Relaxed crystal structures

Cr3Ge (Pm-3n), no spin, relaxed in r2SCAN:
{"group": "Pm-3n", "cell": {"a": 4.547}, "sites": [["Cr", "6c", 0.25, 0, 0.5], ["Ge", "2a", 0, 0, 0]]}

Cr3B (Pm-3n), relaxed in r2SCAN:
{"group": "Pm-3n", "cell": {"a": 4.27}, "sites": [["Cr", "6c", 0.25, 0, 0.5], ["B", "2a", 0, 0, 0]]}

V3Fe (Pm-3n), no spin, relaxed in r2SCAN:
{"group": "Pm-3n", "cell": {"a": 4.615}, "sites": [["V", "6c", 0.25, 0, 0.5], ["Fe", "2a", 0, 0, 0]]}

V3Ni (Pm-3n), no spin, relaxed in r2SCAN:
{"group": "Pm-3n", "cell": {"a": 4.635}, "sites": [["V", "6c", 0.25, 0, 0.5], ["Ni", "2a", 0, 0, 0]]}
